Relaxed surfaces of SnV2O7 (Pa-3)

Miller indices refer to the conventional cell with roughly a = 8.8 Å. A slab's termination, or an adsorbate's site, needn't be the most stable one. Unless it was free, the lattice is the bulk crystal's, which may come from another functional.

A (111) slab (84 O, 12 Sn and 24 V atoms), relaxed in r2SCAN+rVV10 with the first 47 atoms held:
120
Lattice="12.3554 0 0 6.1777 10.7001 0 0 0 29.3037" pbc="T T F"
O 12.972 1.508 11.936
O 7.176 9.412 11.936
O 16.918 10.48 11.936
O 14.446 3.787 12.324
O 8.412 6.996 12.324
O 14.208 10.618 12.324
V 12.355 7.133 12.381
O 11.119 6.145 12.945
O 13.829 6.557 12.945
O 12.117 8.698 12.945
Sn 0 0 13.138
Sn 6.178 0 13.138
Sn 3.089 5.35 13.138
Sn 9.267 5.35 13.138
O 6.416 2.002 13.332
O 4.704 4.143 13.332
O 7.414 4.555 13.332
V 6.178 3.567 13.895
O 4.325 0.083 13.952
O 10.121 3.704 13.952
O 4.087 6.913 13.952
O 1.615 0.22 14.341
O 11.358 1.289 14.341
O 5.561 9.192 14.341
O 14.827 4.719 14.961
O 9.029 6.2 14.961
O 13.21 10.481 14.961
V 10.914 2.735 15.072
V 16.885 8.085 15.072
V 9.267 10.581 15.072
O 6.178 3.567 15.66
O 12.355 3.567 15.66
O 9.267 8.917 15.66
O 15.444 8.917 15.66
V 13.796 4.399 16.248
V 9.267 7.253 16.248
V 14.003 9.749 16.248
O 3.327 0.934 16.359
O 9.884 2.414 16.359
O 5.323 7.352 16.359
O 13.353 5.845 16.98
O 10.741 6.913 16.98
O 12.972 8.642 16.98
O 8.269 0.22 17.368
O 2.234 3.429 17.368
V 6.178 3.567 17.425
O 8.031 7.051 17.368
O 13.491 4.008 6.53
O 15.245 9.655 6.46
O 7.905 9.662 7.11
O 12.506 1.536 7.611
Sn 6.262 3.525 8.064
Sn 12.528 3.542 8.108
V 6.654 10.616 8.073
O 10.845 8.093 8.235
Sn 15.614 8.97 8.192
O 17.554 9.733 8.282
O 12.284 5.659 8.378
O 13.679 8.04 8.375
Sn 9.253 9.268 8.473
O 4.144 0.191 8.762
O 16.361 7.245 8.837
V 12.273 7.267 8.845
O 10.715 3.417 8.926
O 8.024 3.83 9.134
O 5.328 4.916 9.305
O 7.52 10.653 9.47
O 5.764 2.206 9.618
O 13.545 3.282 9.811
O 8.549 8.065 9.855
O 15.13 9.952 9.859
V 9.402 3.468 10.012
V 4.724 6.285 10.04
V 4.67 1.069 10.148
O 12.275 7.229 10.61
O 9.246 1.882 10.762
O 6.058 7.152 10.799
O 3.292 1.788 10.936
V 9.267 0.187 11.237
V 1.735 2.564 11.248
O 9.573 4.591 11.249
O 3.624 5.897 11.246
O 5.402 0.049 11.253
V 7.553 7.938 11.251
O 4.931 2.584 17.992
O 7.652 2.978 17.992
O 5.951 5.138 17.992
Sn 12.356 7.133 18.091
Sn 3.084 1.816 18.307
Sn 9.241 1.763 18.306
Sn 6.208 7.122 18.307
O 10.89 0.7 18.357
O 1.34 0.919 18.356
O 6.304 9.081 18.354
V 0 0 18.956
O 11.701 5.505 19.06
O 14.094 7.382 19.059
O 11.272 8.515 19.059
O 3.944 0.28 19.423
O 10.141 3.276 19.423
O 4.448 7.144 19.423
O 8.462 0.765 19.957
O 2.609 2.99 19.958
O 7.462 6.946 19.958
V 10.974 4.533 20.196
V 15.298 7.238 20.196
V 10.794 9.63 20.196
O 6.178 10.698 20.564
O 9.881 5.63 21.005
O 14.894 5.743 21.005
O 12.291 10.028 21.005
O 12.382 3.996 21.092
V 14.23 4.022 21.109
V 8.723 7.066 21.109
O 9.626 8.679 21.092
O 15.059 8.725 21.092
V 14.113 10.313 21.108
O 8.18 0.231 22.528
O 2.287 3.501 22.528
O 8.066 6.969 22.528
